Relaxed surfaces of SiBaP2 (I-42d)

Miller indices refer to the conventional cell with roughly a = 6.9 Å, c = 8.8 Å. A slab's termination, or an adsorbate's site, needn't be the most stable one. Unless it was free, the lattice is the bulk crystal's, which may come from another functional.

A (102) slab (12 Ba, 24 P and 12 Si atoms), relaxed in r2SCAN:
48
Lattice="7.0793 0 0 0 16.2075 0 0 0 25.1447" pbc="T T F"
P 1.396 15.752 7.881
P 1.009 11.262 8.218
P 2.484 2.795 8.256
Ba 3.385 13.302 8.328
Ba 3.427 9.196 8.456
Si 2.959 0.681 8.687
P 1.968 6.389 8.659
Si 3.369 4.718 8.796
P 5.391 4.614 9.555
Ba 7.068 1.942 9.905
Si 0.071 6.059 9.92
Si 0.178 10.089 9.888
P 4.597 16.066 9.929
P 6.159 8.067 10.044
Ba 0.051 13.995 10.094
P 5.331 11.36 10.283
P 1.827 9.639 11.418
P 1.084 4.865 11.608
P 2.625 13.014 11.745
Si 3.652 15.008 11.73
Ba 3.61 2.91 11.795
Ba 3.604 6.965 11.757
Si 3.636 10.968 11.752
P 1.874 0.203 12.053
P 5.414 14.619 13.092
Ba 0.071 11.912 13.35
P 6.164 1.808 13.4
Si 0.096 3.854 13.392
Ba 0.064 7.856 13.388
Si 0.112 16.021 13.415
P 4.624 9.956 13.537
P 5.367 5.183 13.727
P 1.791 3.462 14.862
Ba 3.591 0.826 15.051
P 2.619 6.755 15.101
Si 3.611 8.763 15.225
Ba 3.528 12.88 15.239
P 1.057 14.964 15.215
Si 3.718 4.732 15.257
P 1.851 10.207 15.59
Si 6.908 10.103 16.348
P 5.508 8.433 16.486
Si 6.499 14.14 16.457
Ba 6.967 5.626 16.689
Ba 6.925 1.52 16.816
P 4.549 3.56 16.927
P 6.024 12.027 16.889
P 4.936 15.277 17.264
